Relaxed structures: amorphous SiO2/HfO2 with an oxide layer of 50% Pr and 50% Ta

Each slab has the added oxide between SiO2 below and HfO2 above. Learned potentials melted, quenched and relaxed it. DFT then relaxed only its middle, for up to 12 steps.

A slab (Hf24O112Pr4Si24Ta4), relaxed in r2SCAN:
168
Lattice="10.5 0 0 0 10.5 0 0 0 30" pbc="T T F"
O 0.84 8.941 5.376
O 9.098 7.178 5.619
O 3.725 9.862 5.639
O 5.346 7.885 5.695
O 6.382 10.398 5.83
O 1.665 0.791 5.943
O 8.989 4.465 5.881
O 8.192 1.866 6.036
O 2.261 3.598 6.107
O 4.191 5.452 6.072
O 6.791 5.821 6.096
Si 2.143 9.735 6.08
Si 9.937 8.491 6.155
O 8.937 9.77 6.245
Si 5.168 9.394 6.263
Si 8.383 5.905 6.365
Si 7.77 0.373 6.544
Si 5.375 6.476 6.494
Si 1.586 2.216 6.705
Si 9.028 3.075 6.733
O 0.037 2.566 6.911
Si 2.922 4.879 6.899
O 1.899 6.135 7.138
O 2.336 8.826 7.441
O 10.449 7.977 7.61
Si 1.474 7.513 7.918
O 5.347 9.317 7.892
O 8.534 5.994 7.99
O 7.542 0.557 8.139
O 2.355 1.893 8.092
O 5.153 6.781 8.091
O 8.458 3.424 8.231
O 3.437 4.273 8.33
Si 5.214 8.133 9.006
Si 2.932 2.97 9.145
Si 8.52 4.809 9.101
O 1.594 7.363 9.521
Si 7.447 0.624 9.733
O 3.953 8.562 9.886
O 9.899 5.082 9.954
O 4.117 2.581 10.119
O 1.714 3.405 10.111
O 6.316 7.524 10.102
O 7.337 4.765 10.207
O 8.939 0.711 10.323
O 6.385 1.711 10.26
O 6.743 9.834 10.36
O 0.477 9.55 10.549
Si 1.202 8.139 10.884
Si 4.965 1.623 11.066
O 4.049 0.285 11.183
Si 10.182 0.301 11.265
Si 6.566 8.56 11.323
Si 3.882 9.196 11.382
O 0.447 1.677 11.537
Si 10.158 5.498 11.496
Si 1.37 3.002 11.637
O 0.396 6.964 11.723
Si 7.441 4.614 11.838
O 2.468 8.52 11.877
O 7.771 3.047 12.172
O 0.658 4.409 12.212
O 5.185 8.67 12.198
O 8.752 5.495 12.273
O 7.802 8.495 12.327
O 5.348 2.078 12.612
O 2.586 2.689 12.581
O 6.159 5.111 12.667
O 9.784 10.179 12.701
O 7.367 0.507 13.133
Si 6.933 2.076 13.178
Si 8.357 9.714 13.294
O 3.282 0.384 13.993
Pr 1.972 6.202 14.019
O 3.835 4.248 14.216
Ta 3.433 2.271 14.363
Ta 5.448 5.425 14.484
O 4.297 6.853 14.518
O 7.1 2.733 14.617
O 8.467 9.113 14.757
O 10.23 6.729 14.968
O 6.951 6.432 15.09
O 1.746 8.338 15.119
O 1.974 2.003 15.515
O 4.793 2.028 15.607
Hf 2.322 10.253 15.636
O 0.131 10.388 15.719
Ta 10.122 8.402 15.851
O 0.182 3.798 16.058
O 2.302 5.754 16.147
Pr 6.326 8.537 16.142
O 5.764 4.434 16.17
O 6.714 0.353 16.432
Pr 8.665 5.295 16.441
O 3.844 9.206 16.395
Ta 6.63 2.122 16.489
Hf 0.124 1.895 16.72
O 8.551 2.359 16.875
Hf 2.821 7.522 17.005
O 8.798 7.819 17.007
O 0.885 8.14 17.431
O 4.783 6.876 17.463
O 1.708 0.393 17.6
Hf 1.396 4.564 17.564
Hf 5.154 4.748 18.063
O 10.221 5.517 18.131
O 5.923 2.746 18.261
O 3.254 4.023 18.321
O 0.904 2.698 18.375
O 7.117 5.425 18.389
O 6.5 8.896 18.414
O 2.12 6.255 18.652
O 3.237 8.646 19
Hf 0.188 7.192 19.248
Hf 5.055 7.938 19.25
Hf 1.748 9.991 19.32
O 10.393 9.248 19.474
O 3.799 1.201 19.692
O 4.822 5.969 19.801
Hf 2.323 2.48 20.115
O 8.903 6.992 20.106
Pr 8.104 9.378 20.135
Hf 5.449 2.223 20.278
Hf 7.297 5.806 20.342
Hf 2.869 5.514 20.46
O 1.301 0.808 20.707
O 3.942 3.658 20.695
O 1.372 4.207 20.715
O 6.495 0.602 20.756
O 6.605 3.955 20.773
O 1.427 7.221 20.806
O 6.432 7.634 20.782
O 2.591 2.276 22.462
O 7.84 2.287 22.454
O 2.593 5.782 22.461
O 7.843 5.773 22.453
O 2.589 9.278 22.462
O 7.837 9.275 22.453
O 0.065 2.28 22.648
O 5.313 2.28 22.648
O 5.316 5.779 22.646
O 0.063 9.28 22.648
O 5.312 9.28 22.649
O 0.068 5.781 22.653
Hf 1.183 0.53 22.944
Hf 6.429 0.53 22.937
Hf 1.185 4.03 22.944
Hf 6.436 4.03 22.939
Hf 1.184 7.531 22.946
Hf 6.432 7.53 22.936
Hf 3.851 2.278 24.044
Hf 9.098 2.279 24.038
Hf 3.853 5.778 24.042
Hf 9.097 5.777 24.04
Hf 3.847 9.278 24.045
Hf 9.096 9.278 24.037
O 2.556 0.528 24.416
O 7.806 0.531 24.402
O 2.562 4.031 24.414
O 7.809 4.031 24.415
O 2.559 7.531 24.417
O 7.807 7.527 24.406
O 4.999 0.529 24.469
O 10.246 0.529 24.466
O 5.003 4.029 24.467
O 10.25 4.028 24.468
O 5.002 7.528 24.465
O 10.248 7.531 24.469

A slab (Hf24O112Pr4Si24Ta4), relaxed in r2SCAN:
168
Lattice="10.5 0 0 0 10.5 0 0 0 30" pbc="T T F"
O 9.739 0.756 5.489
O 1.187 9.284 5.619
O 9.006 8.667 5.817
O 8.738 3.546 5.916
O 8.251 6.157 5.9
Si 10.173 9.781 6.075
O 3.973 8.956 6.218
O 6.047 0.08 6.334
O 2.245 6.961 6.276
Si 9.345 2.083 6.399
O 5.645 2.652 6.425
O 3.972 4.904 6.425
O 6.487 8.022 6.487
Si 2.411 8.58 6.49
Si 8.047 7.609 6.614
Si 8.325 4.835 6.837
O 3.032 2.526 6.943
Si 5.438 9.182 6.893
Si 6.451 1.424 7.137
O 0.265 2.458 7.066
Si 4.377 3.445 7.057
Si 2.793 5.747 7.204
O 8.058 1.578 7.26
Si 1.647 2.975 7.698
O 1.712 4.614 7.676
O 6.914 4.845 7.684
O 10.213 9.863 7.696
O 9.506 5.06 7.95
O 2.159 9.079 8.026
O 8.411 7.379 8.223
O 3.34 6.514 8.516
O 5.422 9.258 8.536
O 4.755 3.789 8.617
O 0.404 7.352 8.619
Si 0.667 8.96 8.64
O 5.941 1.275 8.67
Si 9.608 6.411 8.848
O 1.731 2.239 9.127
Si 6.05 4.673 9.065
Si 6.112 10.446 9.568
O 9.523 2.298 9.94
O 7.039 3.529 9.897
O 5.524 5.927 9.895
Si 3.933 6.338 10.019
O 7.543 0.617 10.194
O 0.471 9.508 10.153
Si 0.61 2.323 10.298
Si 7.932 2.23 10.437
O 9.163 6.209 10.375
O 3.099 5.139 10.743
O 3.857 7.678 10.883
O 5.369 10.02 10.915
O 0.822 3.76 11.021
O 0.995 1.212 11.43
Si 1.782 4.952 11.641
Si 0.9 10.052 11.627
O 0.841 6.278 11.653
Si 9.702 6.298 11.914
O 7.977 2.395 12.079
O 2.237 9.272 12.062
Si 3.405 8.182 12.373
Si 5.526 10.253 12.509
O 5.346 1.343 12.752
O 9.116 5.026 12.758
O 9.339 7.474 12.939
O 10.431 9.987 12.916
O 4.488 9.161 13.143
O 1.926 4.435 13.157
O 6.976 9.898 13.192
O 3.206 6.845 13.261
Pr 10.298 3.087 13.386
Ta 6.75 2.446 13.64
O 5.876 3.967 13.919
Ta 1.971 5.918 14.611
O 1.416 7.927 14.58
O 8.339 2.856 14.668
Hf 8.851 6.243 14.664
Ta 10.48 9.233 14.736
O 0.206 5.296 14.821
Si 7.284 10.195 14.768
O 6.891 6.689 15.04
O 8.838 10.362 15.042
O 6.455 1.09 15.092
O 3.197 4.906 15.426
O 0.331 2.64 15.536
O 9.462 7.854 15.57
O 6.443 9.229 15.749
O 1.181 10.26 15.725
Pr 5.402 4.827 16.133
Si 6.363 7.673 16.211
O 8.444 5.003 16.307
Pr 2.979 8.699 16.347
O 4.806 7.287 16.351
O 4.622 2.658 16.547
Hf 9.222 3.109 16.608
Pr 2.235 2.007 16.731
O 1.875 6.566 16.723
Hf 5.709 1.155 17.289
O 7.715 1.89 17.285
O 3.837 0.171 17.412
O 7.103 7.389 17.634
O 2.002 3.958 17.858
O 10.19 1.95 18.188
O 10.013 4.462 18.188
O 10.138 6.881 18.179
O 6.747 4.529 18.252
Ta 1.264 5.724 18.287
O 10.041 9.626 18.253
O 6.816 10.097 18.312
Hf 8.343 5.865 18.434
Hf 8.667 0.484 18.636
O 3.073 8.556 18.645
O 3.199 5.644 19.011
O 5.412 1.949 19.07
O 2.567 1.799 19.191
Hf 3.22 10.424 19.485
Hf 3.15 3.646 19.681
Hf 10.214 8.347 19.723
Hf 6.718 8.555 19.721
Hf 10.018 3.194 19.823
Hf 6.649 3.291 19.817
O 1.319 6.957 19.915
O 5.353 7.151 19.931
O 8.347 7.295 19.888
O 8.355 2.004 20.019
Hf 3.437 7.299 20.123
O 8.492 4.558 20.227
O 1.309 4.269 20.314
O 1.48 9.796 20.33
O 4.911 9.805 20.331
O 8.488 9.766 20.323
O 4.951 4.275 20.388
O 3.203 3.263 21.945
O 6.691 3.26 21.949
O 10.178 3.262 21.943
O 3.212 8.514 21.938
O 6.702 8.511 21.944
O 10.193 8.513 21.941
O 3.198 0.542 22.132
O 6.696 0.542 22.141
O 10.193 0.54 22.134
O 3.2 5.789 22.142
O 6.696 5.791 22.147
O 10.195 5.788 22.141
Hf 1.445 4.682 22.426
Hf 4.948 4.676 22.434
Hf 8.442 4.675 22.432
Hf 1.447 9.931 22.418
Hf 4.949 9.927 22.422
Hf 8.444 9.926 22.425
Hf 3.195 2.012 23.527
Hf 6.692 2.013 23.534
Hf 10.19 2.013 23.526
Hf 3.203 7.267 23.526
Hf 6.701 7.267 23.533
Hf 10.199 7.265 23.527
O 1.443 0.872 23.944
O 4.94 0.867 23.95
O 1.437 3.312 23.893
O 4.942 3.31 23.911
O 8.436 3.31 23.91
O 1.449 6.125 23.95
O 1.453 8.565 23.89
O 4.953 8.563 23.902
O 8.449 8.562 23.904
O 8.445 0.867 23.952
O 4.948 6.121 23.958
O 8.451 6.12 23.956

A slab (Hf24O112Pr4Si24Ta4), relaxed in r2SCAN:
168
Lattice="10.5 0 0 0 10.5 0 0 0 30" pbc="T T F"
O 8.508 2.124 5.532
O 8 7.351 5.542
O 0.157 7.94 5.499
O 2.84 7.321 5.582
O 0.565 1.267 5.686
O 5.411 6.386 5.747
O 2.162 9.77 5.696
O 5.884 2.443 5.771
O 3.276 1.653 5.902
O 7.429 4.682 5.9
O 9.048 9.944 5.897
Si 1.643 8.293 6.079
Si 9.2 8.319 6.148
Si 9.534 1 6.165
Si 7.337 3.072 6.205
Si 6.974 6.236 6.218
Si 1.981 0.748 6.311
Si 3.934 6.487 6.441
Si 4.66 1.943 6.721
O 3.195 5.057 6.666
O 4.979 0.571 7.537
O 1.437 8.235 7.676
O 9.583 1.3 7.768
O 7.467 2.858 7.813
O 4.41 3.12 7.81
O 7.012 6.582 7.819
O 9.196 7.953 7.751
O 4.149 7.168 7.883
O 1.915 0.639 7.957
Si 3.121 4.091 7.954
O 1.792 3.168 8.086
O 7.395 0.229 8.383
Si 8.22 1.629 8.571
Si 5.835 0.018 8.79
Si 8.152 7.243 8.78
O 5.49 8.98 8.898
Si 1.863 1.843 9.048
Si 1.338 8.306 9.235
Si 4.329 7.953 9.251
O 2.891 4.88 9.431
O 8.906 6.007 9.512
O 1.098 6.76 9.555
O 2.874 8.617 9.736
O 7.997 8.377 9.938
O 0.177 9.223 9.889
O 3.168 1.462 10.009
O 8.389 1.959 10.119
O 5.594 0.771 10.187
O 0.716 1.792 10.178
Si 1.818 5.631 10.434
O 4.77 7.21 10.609
Si 9.323 8.894 10.781
Si 9.473 5.947 11.034
Si 4.226 0.781 11.066
O 0.407 5.074 11.142
O 8.84 10.24 11.543
Si 8.563 1.381 11.624
O 9.777 7.523 11.592
O 4.077 9.749 11.64
O 2.539 6.319 11.723
Si 0.876 1.792 11.825
O 4.632 4.518 11.928
O 8.411 5.348 12.011
Ta 3.692 7.954 12.094
O 1.968 2.921 12.214
O 9.856 2.082 12.308
O 4.333 1.603 12.422
O 1.237 0.346 12.485
O 7.274 1.833 12.476
Ta 3.741 3.358 12.971
Pr 6.476 5.419 13.109
O 2.07 8.469 13.058
O 4.757 7.414 13.48
Pr 0.996 6.199 13.778
Si 1.407 9.832 13.778
Si 6.979 2.418 13.989
O 5.499 3.241 14.145
O 7.957 3.689 14.209
O 2.889 4.37 14.272
O 0.033 9.235 14.444
O 9.297 6.776 14.647
O 6.841 1.059 14.825
O 2.394 10.482 14.844
O 2.634 6.664 15.298
O 6.015 5.798 15.38
O 0.552 4.77 15.625
O 5.511 9.337 15.574
Hf 4.459 7.32 15.718
Ta 9.398 8.254 15.796
O 8.145 9.69 16.008
Si 6.687 10.39 15.952
Pr 8.831 4.818 16.183
O 3.733 3.022 16.315
Hf 5.382 4.094 16.417
Hf 2.417 4.682 16.372
Pr 3.675 0.44 16.616
O 7.132 3.166 16.581
O 0.336 7.939 16.906
O 8.172 7.107 16.986
O 4.181 5.717 17.081
O 3.66 8.456 17.165
O 6.23 0.708 17.318
O 2.105 1.175 18.165
O 1.965 4.198 18.221
O 8.849 3.567 18.44
Hf 7.196 2.378 18.475
O 5.598 3.575 18.49
O 9.135 9.09 18.662
O 5.806 8.437 18.76
Hf 7.657 7.587 18.902
Hf 3.698 7.692 19.034
Hf 0.395 7.889 18.964
O 2.086 9.2 19.124
O 9.557 6.407 19.301
O 1.897 6.65 19.387
Ta 2.183 0.439 19.79
O 7.415 0.754 19.777
O 7.128 5.861 19.763
O 4.134 0.665 19.877
O 4.185 5.936 19.873
Hf 9.045 4.645 20.123
Hf 2.252 4.728 20.057
Hf 5.551 4.6 20.246
Hf 5.712 9.945 20.197
O 0.361 0.881 20.263
Hf 9.2 10.255 20.306
O 7.35 3.418 20.606
O 0.393 3.972 20.624
O 3.807 3.529 20.698
O 0.068 8.716 20.743
O 4.14 8.666 20.707
O 7.484 8.795 20.699
O 2.13 4.743 22.327
O 5.627 4.75 22.324
O 9.129 4.744 22.322
O 2.131 9.991 22.326
O 5.628 9.999 22.322
O 9.125 9.995 22.323
O 2.128 2.214 22.518
O 5.628 2.222 22.516
O 9.129 2.217 22.518
O 2.128 7.464 22.52
O 5.628 7.472 22.523
O 9.128 7.467 22.513
Hf 0.379 3.331 22.808
Hf 3.877 3.334 22.808
Hf 7.379 3.335 22.805
Hf 0.379 8.58 22.805
Hf 3.877 8.583 22.81
Hf 7.379 8.585 22.806
Hf 2.127 0.745 23.91
Hf 5.628 0.748 23.906
Hf 9.127 0.746 23.908
Hf 2.127 5.994 23.911
Hf 5.627 5.998 23.911
Hf 9.127 5.997 23.905
O 0.378 1.892 24.337
O 3.877 1.894 24.334
O 7.377 1.895 24.331
O 0.378 4.701 24.279
O 3.879 4.702 24.282
O 7.378 4.703 24.279
O 0.375 7.143 24.334
O 3.876 7.144 24.338
O 7.381 7.145 24.333
O 0.376 9.95 24.276
O 3.879 9.952 24.283
O 7.378 9.953 24.281

A slab (Hf24O112Pr4Si24Ta4), relaxed in r2SCAN:
168
Lattice="10.5 0 0 0 10.5 0 0 0 30" pbc="T T F"
O 2.934 7.616 5.269
O 2.021 5.082 5.422
O 2.283 10.496 5.637
O 10.009 3.853 5.788
O 4.697 5.555 5.827
O 1.854 2.555 6.042
O 7.084 4.106 6.043
Si 3.159 6.142 5.953
Si 1.091 3.98 6.221
Si 2.674 8.983 6.151
O 6.705 0.15 6.401
Si 2.622 1.268 6.621
O 4.266 1.364 6.609
Si 8.585 3.684 6.634
O 9.384 10.019 6.598
Si 6.032 5.204 6.717
O 4.204 9.258 6.728
Si 5.177 0.056 7.008
O 8.49 2.088 6.978
O 6.965 6.523 6.97
O 1.292 8.655 6.982
Si 8.154 0.487 7.129
O 9.471 7.399 7.201
Si 10.236 8.835 7.394
O 2.877 6.383 7.54
O 1.141 4.42 7.787
O 8.774 4.814 7.815
Si 8.352 6.4 7.833
O 2.164 1.002 8.181
O 5.543 4.683 8.191
Si 2.068 5.465 8.603
O 5.476 10.496 8.571
O 8.065 0.122 8.707
O 10.206 9.215 8.974
O 3.173 4.488 9.344
O 7.856 6.538 9.337
O 5.239 2.644 9.445
Si 4.754 4.183 9.458
O 1.29 6.373 9.679
Si 2.307 0.877 9.791
Si 5.257 1.076 9.752
Si 8.94 9.79 9.853
O 1.861 9.904 10.244
O 3.812 0.819 10.352
O 8.168 8.575 10.63
O 1.591 2.027 10.697
O 5.306 4.941 10.763
Si 8.249 6.962 10.824
O 6.345 0.751 10.879
O 9.38 0.115 11.203
O 9.648 6.282 11.221
Si 0.724 6.69 11.193
O 0.614 8.273 11.535
Si 1.679 9.452 11.784
O 7.22 6.355 11.925
O 4.92 7.39 11.854
Si 5.652 5.935 11.963
Si 1.794 1.963 12.341
O 1.53 5.898 12.309
Si 6.138 0.496 12.445
O 2.812 8.638 12.6
O 1.534 0.342 12.664
O 3.377 2.456 12.662
Si 8.935 10.168 12.742
O 4.827 10.109 12.831
Si 4.375 8.52 12.869
O 7.31 10.008 12.877
O 6.049 1.923 13.207
O 0.903 2.899 13.257
O 5.216 5.103 13.303
O 9.442 8.855 13.487
O 9.15 1.001 13.678
Ta 4.693 3.153 13.855
Pr 1.033 4.938 14.222
O 4.756 8.122 14.384
O 3.244 4.123 14.847
O 8.569 3.199 15.101
O 4.257 1.897 15.26
O 5.909 3.804 15.44
Ta 8.742 1.313 15.486
Pr 8.548 8.172 15.463
O 7.178 0.068 15.749
Pr 4.767 6.127 15.681
Pr 4.628 10.129 15.744
O 7.304 6.042 15.88
O 2.448 6.361 15.859
O 10.301 6.669 15.893
O 9.841 10.205 15.968
Ta 7.484 4.234 16.398
O 10.412 1.927 16.619
Hf 3.126 2.994 16.607
O 1.362 4.024 16.728
O 2.571 0.971 16.944
Ta 1.2 6.786 17.139
O 4.564 8.265 17.139
O 9.386 4.452 17.181
O 1.359 8.63 17.172
Hf 0.826 0.038 17.252
O 7.859 2.008 17.256
Si 0.04 3.354 17.368
O 4.256 4.433 17.395
O 8.136 9.002 17.762
Hf 7.185 0.328 18
O 5.218 0.557 17.974
O 7.198 4.486 18.273
O 0.216 6.093 18.77
O 2.624 6.632 18.767
O 2.811 2.877 18.869
O 10.488 3.181 18.98
O 10.48 10.33 19.018
Hf 4.042 8.198 19.051
Hf 8.95 4.92 19.279
O 5.224 6.403 19.289
Hf 3.939 1.214 19.408
Hf 4.262 4.654 19.352
O 2.839 9.937 19.366
O 8.235 6.793 19.527
Hf 8.984 8.811 19.554
O 7.798 0.08 19.866
O 5.289 3.107 20.006
O 5.721 8.802 20.055
Hf 1.459 6.515 20.541
O 0.39 8.258 20.452
Hf 1.232 3.078 20.619
Hf 6.543 6.995 20.724
O 2.759 4.707 20.77
Hf 1.117 10.202 20.799
O 2.479 1.393 20.931
O 4.953 0.816 21.038
O 8.046 4.157 20.98
O 3.251 7.751 20.999
O 0.096 4.812 21.055
O 0.018 1.389 21.241
O 8.014 8.582 21.269
Hf 6.428 10.045 21.736
Hf 6.348 3.32 21.776
O 5.41 5.309 21.774
O 7.27 1.594 22.19
O 7.841 6.417 22.297
O 5.828 7.984 22.481
O 2.301 9.792 22.479
O 1.936 3.148 22.605
O 2.155 6.408 22.619
O 10.312 9.767 22.603
Hf 3.512 1.156 22.741
Hf 9.118 1.013 22.894
O 4.561 2.974 22.894
Hf 3.455 4.769 22.919
Hf 9.151 4.836 22.859
O 10.198 6.626 22.857
Hf 3.744 8.193 22.928
O 9.807 2.932 23.098
O 4.739 10.117 23.166
Hf 8.814 8.136 23.264
O 7.811 9.929 23.262
O 7.242 4.348 23.639
Hf 6.369 6.213 23.718
O 4.373 6.359 23.979
Hf 1.119 9.866 24.192
Hf 0.944 2.981 24.299
Hf 1.058 6.519 24.318
O 2.332 1.197 24.404
O 10.327 1.016 24.586
O 2.324 4.623 24.627
O 10.348 4.806 24.639
O 2.413 8.244 24.558
O 7.644 7.339 24.669
O 10.385 8.276 24.743

A slab (Hf24O112Pr4Si24Ta4), relaxed in r2SCAN:
168
Lattice="10.5 0 0 0 10.5 0 0 0 30" pbc="T T F"
O 0.076 7.246 5.329
O 2.615 6.814 5.505
O 3.907 4.44 5.91
O 7.717 6.801 5.859
O 5.443 2.107 5.996
O 6.523 4.466 6.047
O 1.752 9.341 5.971
O 5.176 6.732 6.148
Si 1.427 7.761 6.081
O 3.986 0.092 6.156
Si 3.738 6.014 6.338
Si 9.23 7.217 6.259
O 6.92 10.473 6.341
O 9.103 8.836 6.444
Si 5.208 3.607 6.473
Si 6.545 5.991 6.615
Si 5.449 0.635 6.675
Si 2.524 10.424 6.903
O 1.488 1.186 7.129
Si 8.323 10.082 7.112
O 9.348 0.839 7.314
O 10.342 3.313 7.343
O 9.539 5.99 7.303
O 1.266 7.563 7.698
Si 0.108 1.765 7.823
O 3.376 6.123 7.923
O 5.057 3.62 8.089
Si 10.142 4.735 8.123
O 5.37 0.556 8.295
O 6.45 5.825 8.265
O 2.964 9.984 8.422
O 7.96 9.428 8.539
O 1.083 5.178 8.734
Si 2.001 6.512 8.694
Si 5.653 4.68 9.153
Si 4.172 0.146 9.3
O 9.149 4.595 9.337
O 0.082 1.757 9.457
O 3.601 1.531 9.913
O 6.739 3.781 9.916
O 2.369 7.156 10.114
Si 8.486 9.241 10.086
O 4.589 5.056 10.308
O 9.975 9.908 10.26
Si 8.151 4.218 10.494
O 4.699 9.719 10.492
O 8.594 7.739 10.694
Si 0.014 0.833 10.812
O 8.743 2.895 11.147
O 7.449 10.027 11.065
O 1.494 1.028 11.414
Si 2.921 1.774 11.353
O 7.998 5.372 11.567
O 2.94 3.346 11.656
Si 2.524 7.215 11.725
Si 4.061 4.579 11.791
Si 4.249 9.811 12.043
Si 8.181 6.889 12.058
O 3.261 8.583 12.243
O 9.674 1 12.274
O 3.258 5.897 12.297
O 1.058 7.265 12.325
O 3.771 0.829 12.405
Si 8.587 2.204 12.568
Si 7.136 10.28 12.617
O 7.114 1.431 12.742
O 6.787 7.399 12.651
O 5.124 4.078 12.862
O 5.585 9.755 13.001
O 9.299 6.791 13.243
O 8.804 3.176 13.775
Si 0.306 7.18 13.757
O 7.94 9.568 13.788
Hf 6.168 8.051 14.449
Pr 5.588 2.591 14.503
O 0.389 8.558 14.534
O 4.426 7.306 14.568
O 0.944 5.993 14.704
O 3.402 1.974 15.11
Pr 9.828 10.4 15.05
O 0.522 1.963 15.225
Pr 10.14 4.163 15.346
O 7.338 6.65 15.298
O 7.584 1.326 15.367
Pr 3.153 6.13 15.994
O 5.425 4.366 16.238
O 5.786 9.439 16.198
Ta 2.064 1.775 16.323
O 1.677 -0.001 16.804
Ta 6.913 0.49 16.846
O 1.654 3.793 16.76
O 8.379 4.446 16.819
Ta 6.842 5.731 16.816
O 5.369 1.729 16.898
O 8.49 9.758 16.852
O 5.21 6.77 17.093
O 2.98 7.676 17.803
Hf 4.93 8.613 17.983
Hf 4.936 3.33 18.056
O 7.514 7.011 18.147
O 7.577 1.788 18.22
O 3.018 2.252 18.161
O 10.458 2.51 18.421
O 10.419 7.778 18.371
O 3.365 4.812 18.476
O 6.63 4.557 18.646
O 10.475 4.942 18.626
Hf 1.611 9.113 18.627
O 3.566 10.004 18.63
O 6.65 9.841 18.665
O 10.344 10.229 18.693
Hf 8.68 3.634 18.804
Ta 1.573 3.748 18.839
Hf 8.73 8.924 18.765
O 5.202 2.269 19.729
O 5.153 7.538 19.698
Hf 3.487 0.996 20.009
Hf 6.859 6.23 20.027
Hf 3.459 6.334 19.979
Hf 10.422 6.503 19.984
Hf 6.883 0.966 20.061
Hf 10.374 1.181 20.053
O 1.756 7.573 20.12
O 1.681 2.404 20.23
O 8.643 7.545 20.302
O 8.654 2.323 20.363
O 1.713 5.028 20.414
O 8.599 5.013 20.382
O 1.699 10.338 20.408
O 8.597 10.266 20.451
O 5.098 5.184 20.579
O 5.143 10.446 20.628
O 3.393 6.224 22.139
O 6.903 6.217 22.135
O 10.409 6.223 22.137
O 3.397 0.976 22.156
O 6.903 0.971 22.154
O 10.406 0.976 22.156
O 3.405 3.695 22.349
O 6.904 3.689 22.34
O 10.405 3.694 22.349
O 3.403 8.948 22.339
O 6.905 8.944 22.333
O 10.407 8.948 22.339
Hf 1.654 4.811 22.628
Hf 5.155 4.805 22.623
Hf 8.655 4.805 22.623
Hf 1.655 10.067 22.637
Hf 5.155 10.061 22.631
Hf 8.656 10.061 22.632
Hf 3.404 2.225 23.743
Hf 6.904 2.222 23.739
Hf 10.404 2.224 23.744
Hf 3.403 7.473 23.724
Hf 6.905 7.47 23.719
Hf 10.407 7.471 23.724
O 1.654 0.929 24.119
O 5.155 0.926 24.109
O 8.654 0.924 24.111
O 1.653 6.178 24.102
O 5.153 6.177 24.09
O 8.656 6.174 24.091
O 8.653 8.614 24.149
O 1.654 3.373 24.162
O 5.158 3.371 24.162
O 8.651 3.369 24.161
O 1.655 8.621 24.156
O 5.157 8.617 24.151
